Relaxed structures from a DFT study of the reaction PH3(g) → PH2* + H* (dissociative adsorption) at the two atoms of one dimer (bare Si and bare Si) on clean Si(001)-2×1, with one C atom in the nearest like top site that isn't bonded to the site

They can include metastable forms and reference structures, such as a clean host or a free molecule. Learned potentials proposed many of the starting structures, and made any amorphous part.

A slab (CH35PSi111), relaxed in r2SCAN+rVV10 with the first 64 atoms held:
148
Lattice="15.3748 0 0 0 15.3748 0 0 0 25" pbc="T T F"
H 1.922 0.789 6
H 5.766 0.789 6
H 9.609 0.789 6
H 13.453 0.789 6
H 1.922 3.055 6
H 5.766 3.055 6
H 9.609 3.055 6
H 13.453 3.055 6
H 1.922 4.633 6
H 5.766 4.633 6
H 9.609 4.633 6
H 13.453 4.633 6
H 1.922 6.899 6
H 5.766 6.899 6
H 9.609 6.899 6
H 13.453 6.899 6
H 1.922 8.476 6
H 5.766 8.476 6
H 9.609 8.476 6
H 13.453 8.476 6
H 1.922 10.742 6
H 5.766 10.742 6
H 9.609 10.742 6
H 13.453 10.742 6
H 1.922 12.32 6
H 5.766 12.32 6
H 9.609 12.32 6
H 13.453 12.32 6
H 1.922 14.586 6
H 5.766 14.586 6
H 9.609 14.586 6
H 13.453 14.586 6
Si 1.922 1.922 6.968
Si 5.766 1.922 6.968
Si 9.609 1.922 6.968
Si 13.453 1.922 6.968
Si 1.922 5.766 6.968
Si 5.766 5.766 6.968
Si 9.609 5.766 6.968
Si 13.453 5.766 6.968
Si 1.922 9.609 6.968
Si 5.766 9.609 6.968
Si 9.609 9.609 6.968
Si 13.453 9.609 6.968
Si 1.922 13.453 6.968
Si 5.766 13.453 6.968
Si 9.609 13.453 6.968
Si 13.453 13.453 6.968
Si 0 1.922 8.327
Si 3.844 1.922 8.327
Si 7.687 1.922 8.327
Si 11.531 1.922 8.327
Si 0 5.766 8.327
Si 3.844 5.766 8.327
Si 7.687 5.766 8.327
Si 11.531 5.766 8.327
Si 0 9.609 8.327
Si 3.844 9.609 8.327
Si 7.687 9.609 8.327
Si 11.531 9.609 8.327
Si 0 13.453 8.327
Si 3.844 13.453 8.327
Si 7.687 13.453 8.327
Si 11.531 13.453 8.327
Si 3.917 0.007 9.692
Si 15.354 0.003 9.692
Si 3.85 3.844 9.679
Si 7.63 3.844 9.676
Si 11.552 3.841 9.675
Si 15.303 3.844 9.687
Si 3.916 7.682 9.689
Si 7.662 7.692 9.674
Si 11.603 7.69 9.675
Si 15.352 7.684 9.692
Si 3.866 11.531 9.689
Si 7.634 11.531 9.689
Si 11.546 11.532 9.691
Si 15.309 11.531 9.685
Si 7.66 15.371 9.675
Si 11.602 15.372 9.676
Si 1.955 0.003 10.941
Si 1.884 3.844 10.943
Si 9.59 3.838 10.925
Si 1.955 7.685 10.937
Si 9.636 7.729 10.9
Si 1.892 11.531 10.941
Si 9.634 15.323 10.903
Si 9.584 11.527 10.964
Si 5.731 3.845 11.119
Si 5.748 11.535 11.147
Si 13.422 11.529 11.15
Si 5.809 0.022 11.165
Si 13.474 0.009 11.158
Si 13.414 3.847 11.151
Si 5.807 7.671 11.159
Si 13.473 7.679 11.158
Si 9.627 1.866 12.192
Si 9.627 5.805 12.18
Si 1.921 1.923 12.273
Si 1.92 5.767 12.271
Si 1.922 9.605 12.265
Si 9.616 9.606 12.272
Si 1.921 13.454 12.267
Si 9.608 13.45 12.278
Si 5.776 9.604 12.549
Si 13.423 1.937 12.576
Si 5.797 1.97 12.572
Si 5.798 5.726 12.564
Si 13.415 5.757 12.581
Si 13.436 9.604 12.562
Si 5.774 13.465 12.558
Si 13.444 13.455 12.559
Si 7.895 5.515 13.726
Si 3.747 1.828 13.805
Si 11.358 1.81 13.804
Si 0.097 2.032 13.809
Si 7.873 2.211 13.775
Si 0.095 5.658 13.809
Si 3.75 5.863 13.797
Si 11.346 5.899 13.804
Si 3.744 9.504 13.794
Si 11.409 9.474 13.826
Si 0.104 9.71 13.801
Si 7.82 9.651 13.771
Si 0.105 13.347 13.803
Si 7.802 13.421 13.813
Si 3.74 13.567 13.801
Si 11.414 13.564 13.814
C 8.555 3.861 14.331
Si 10.36 3.857 14.402
Si 0.986 0.004 14.54
Si 2.84 3.847 14.537
Si 0.986 7.683 14.549
Si 2.855 11.534 14.528
Si 10.541 11.519 14.519
Si 8.683 0.122 14.586
Si 8.56 7.593 14.778
Si 8.321 11.525 15.202
Si 3.216 0.008 15.257
Si 10.907 0.005 15.277
Si 0.62 3.845 15.271
Si 3.228 7.685 15.255
Si 10.908 7.678 15.342
Si 0.632 11.528 15.257
H 6.062 7.707 16.713
P 7.474 7.727 16.791
H 7.716 8.896 17.536
H 7.734 6.715 17.735

A slab (CH35PSi111), relaxed in r2SCAN+rVV10 with the first 64 atoms held:
148
Lattice="15.3748 0 0 0 15.3748 0 0 0 25" pbc="T T F"
H 1.922 0.789 6
H 5.766 0.789 6
H 9.609 0.789 6
H 13.453 0.789 6
H 1.922 3.055 6
H 5.766 3.055 6
H 9.609 3.055 6
H 13.453 3.055 6
H 1.922 4.633 6
H 5.766 4.633 6
H 9.609 4.633 6
H 13.453 4.633 6
H 1.922 6.899 6
H 5.766 6.899 6
H 9.609 6.899 6
H 13.453 6.899 6
H 1.922 8.476 6
H 5.766 8.476 6
H 9.609 8.476 6
H 13.453 8.476 6
H 1.922 10.742 6
H 5.766 10.742 6
H 9.609 10.742 6
H 13.453 10.742 6
H 1.922 12.32 6
H 5.766 12.32 6
H 9.609 12.32 6
H 13.453 12.32 6
H 1.922 14.586 6
H 5.766 14.586 6
H 9.609 14.586 6
H 13.453 14.586 6
Si 1.922 1.922 6.968
Si 5.766 1.922 6.968
Si 9.609 1.922 6.968
Si 13.453 1.922 6.968
Si 1.922 5.766 6.968
Si 5.766 5.766 6.968
Si 9.609 5.766 6.968
Si 13.453 5.766 6.968
Si 1.922 9.609 6.968
Si 5.766 9.609 6.968
Si 9.609 9.609 6.968
Si 13.453 9.609 6.968
Si 1.922 13.453 6.968
Si 5.766 13.453 6.968
Si 9.609 13.453 6.968
Si 13.453 13.453 6.968
Si 0 1.922 8.327
Si 3.844 1.922 8.327
Si 7.687 1.922 8.327
Si 11.531 1.922 8.327
Si 0 5.766 8.327
Si 3.844 5.766 8.327
Si 7.687 5.766 8.327
Si 11.531 5.766 8.327
Si 0 9.609 8.327
Si 3.844 9.609 8.327
Si 7.687 9.609 8.327
Si 11.531 9.609 8.327
Si 0 13.453 8.327
Si 3.844 13.453 8.327
Si 7.687 13.453 8.327
Si 11.531 13.453 8.327
Si 3.913 0.007 9.694
Si 15.355 0.004 9.698
Si 3.864 3.841 9.676
Si 7.64 3.842 9.678
Si 11.558 3.84 9.673
Si 15.322 3.842 9.684
Si 3.9 7.682 9.691
Si 7.646 7.691 9.671
Si 11.584 7.689 9.675
Si 15.343 7.685 9.683
Si 3.88 11.533 9.69
Si 7.641 11.533 9.692
Si 11.545 11.531 9.695
Si 15.323 11.533 9.684
Si 7.656 15.372 9.68
Si 11.597 15.373 9.675
Si 1.907 3.837 10.942
Si 9.601 3.834 10.928
Si 1.933 7.686 10.94
Si 9.614 7.725 10.903
Si 1.911 11.538 10.941
Si 9.631 15.327 10.904
Si 1.957 0.004 10.952
Si 9.585 11.529 10.979
Si 5.74 3.848 11.121
Si 13.43 3.838 11.137
Si 13.459 7.681 11.143
Si 13.432 11.536 11.14
Si 5.802 0.024 11.173
Si 13.467 0.01 11.157
Si 5.786 7.672 11.158
Si 5.76 11.534 11.157
Si 9.621 1.867 12.199
Si 9.568 5.799 12.18
Si 1.917 1.924 12.285
Si 1.863 5.762 12.262
Si 1.862 9.612 12.259
Si 9.54 9.597 12.277
Si 1.916 13.455 12.279
Si 9.606 13.458 12.285
Si 13.472 5.75 12.549
Si 13.479 9.609 12.54
Si 13.416 1.937 12.574
Si 5.787 1.975 12.581
Si 5.835 5.732 12.562
Si 5.811 9.597 12.557
Si 5.767 13.466 12.568
Si 13.434 13.458 12.558
Si 11.38 5.776 13.691
Si 11.418 9.602 13.728
Si 3.74 1.826 13.827
Si 11.355 1.806 13.812
Si 0.082 2.032 13.81
Si 7.862 2.226 13.781
Si 7.902 5.605 13.805
Si 0.116 5.749 13.825
Si 3.761 5.754 13.762
Si 0.118 9.622 13.822
Si 3.75 9.613 13.76
Si 0.089 13.352 13.804
Si 7.798 13.442 13.818
Si 3.733 13.571 13.823
Si 11.41 13.59 13.825
Si 7.812 9.5 13.862
C 8.54 3.89 14.312
Si 10.334 3.825 14.428
Si 0.967 0.006 14.542
Si 2.753 3.806 14.546
Si 2.692 7.682 14.53
Si 2.763 11.578 14.538
Si 10.492 11.576 14.536
Si 8.691 0.141 14.585
Si 10.526 7.683 14.779
Si 8.288 11.501 15.145
Si 0.545 3.872 15.245
Si 0.489 7.686 15.178
Si 0.555 11.507 15.232
Si 3.193 0.008 15.264
Si 10.914 0.018 15.304
Si 8.203 7.55 15.254
H 13.111 7.676 16.633
P 11.7 7.655 16.751
H 11.484 6.543 17.588
H 11.456 8.728 17.628

A slab (CH35PSi111), relaxed in r2SCAN+rVV10 with the first 64 atoms held:
148
Lattice="15.3748 0 0 0 15.3748 0 0 0 25" pbc="T T F"
H 1.922 0.789 6
H 5.766 0.789 6
H 9.609 0.789 6
H 13.453 0.789 6
H 1.922 3.055 6
H 5.766 3.055 6
H 9.609 3.055 6
H 13.453 3.055 6
H 1.922 4.633 6
H 5.766 4.633 6
H 9.609 4.633 6
H 13.453 4.633 6
H 1.922 6.899 6
H 5.766 6.899 6
H 9.609 6.899 6
H 13.453 6.899 6
H 1.922 8.476 6
H 5.766 8.476 6
H 9.609 8.476 6
H 13.453 8.476 6
H 1.922 10.742 6
H 5.766 10.742 6
H 9.609 10.742 6
H 13.453 10.742 6
H 1.922 12.32 6
H 5.766 12.32 6
H 9.609 12.32 6
H 13.453 12.32 6
H 1.922 14.586 6
H 5.766 14.586 6
H 9.609 14.586 6
H 13.453 14.586 6
Si 1.922 1.922 6.968
Si 5.766 1.922 6.968
Si 9.609 1.922 6.968
Si 13.453 1.922 6.968
Si 1.922 5.766 6.968
Si 5.766 5.766 6.968
Si 9.609 5.766 6.968
Si 13.453 5.766 6.968
Si 1.922 9.609 6.968
Si 5.766 9.609 6.968
Si 9.609 9.609 6.968
Si 13.453 9.609 6.968
Si 1.922 13.453 6.968
Si 5.766 13.453 6.968
Si 9.609 13.453 6.968
Si 13.453 13.453 6.968
Si 0 1.922 8.327
Si 3.844 1.922 8.327
Si 7.687 1.922 8.327
Si 11.531 1.922 8.327
Si 0 5.766 8.327
Si 3.844 5.766 8.327
Si 7.687 5.766 8.327
Si 11.531 5.766 8.327
Si 0 9.609 8.327
Si 3.844 9.609 8.327
Si 7.687 9.609 8.327
Si 11.531 9.609 8.327
Si 0 13.453 8.327
Si 3.844 13.453 8.327
Si 7.687 13.453 8.327
Si 11.531 13.453 8.327
Si 3.917 0.007 9.692
Si 15.355 0.003 9.692
Si 3.844 3.844 9.677
Si 7.615 3.844 9.673
Si 11.535 3.844 9.683
Si 15.302 3.844 9.681
Si 3.917 7.68 9.692
Si 7.662 7.69 9.676
Si 11.604 7.689 9.676
Si 15.355 7.685 9.692
Si 3.87 11.531 9.689
Si 7.637 11.531 9.689
Si 11.551 11.531 9.688
Si 15.312 11.531 9.685
Si 7.662 15.372 9.676
Si 11.604 15.373 9.676
Si 1.956 0.002 10.942
Si 1.879 3.844 10.94
Si 9.561 3.843 10.935
Si 1.956 7.685 10.942
Si 9.637 7.73 10.902
Si 1.896 11.531 10.939
Si 9.638 15.331 10.902
Si 9.591 11.53 10.957
Si 5.721 3.843 11.118
Si 13.414 3.844 11.138
Si 5.752 11.531 11.149
Si 13.426 11.531 11.149
Si 5.81 0.021 11.165
Si 13.476 0.008 11.157
Si 5.81 7.666 11.164
Si 13.476 7.679 11.157
Si 9.612 1.863 12.198
Si 9.611 5.823 12.197
Si 1.919 1.924 12.271
Si 1.919 5.764 12.271
Si 1.927 9.609 12.268
Si 9.618 9.609 12.271
Si 1.927 13.453 12.267
Si 9.618 13.452 12.27
Si 13.426 1.94 12.567
Si 5.792 1.969 12.57
Si 5.792 5.718 12.571
Si 13.426 5.747 12.568
Si 5.78 9.598 12.554
Si 13.449 9.607 12.56
Si 5.78 13.463 12.554
Si 13.45 13.455 12.561
Si 3.743 1.83 13.804
Si 11.352 1.834 13.767
Si 0.095 2.031 13.806
Si 7.855 2.229 13.793
Si 7.855 5.459 13.792
Si 0.095 5.654 13.806
Si 3.742 5.86 13.805
Si 11.352 5.855 13.767
Si 3.748 9.497 13.799
Si 11.419 9.488 13.814
Si 7.816 9.635 13.795
Si 0.111 9.716 13.804
Si 0.112 13.344 13.804
Si 7.817 13.426 13.794
Si 3.748 13.566 13.799
Si 11.419 13.575 13.813
C 8.498 3.844 14.417
Si 0.993 0.003 14.532
Si 0.993 7.682 14.532
Si 2.874 11.532 14.534
Si 10.538 11.532 14.527
Si 8.661 0.145 14.593
Si 2.839 3.845 14.552
Si 10.347 3.844 14.566
Si 8.66 7.542 14.593
Si 8.322 11.531 15.205
Si 3.219 0.007 15.255
Si 10.9 0.034 15.252
Si 0.611 3.843 15.272
Si 3.219 7.682 15.257
Si 10.899 7.654 15.252
Si 0.65 11.53 15.26
P 10.741 3.844 16.844
H 12.092 3.836 17.239
H 10.217 2.752 17.559
H 10.231 4.944 17.556
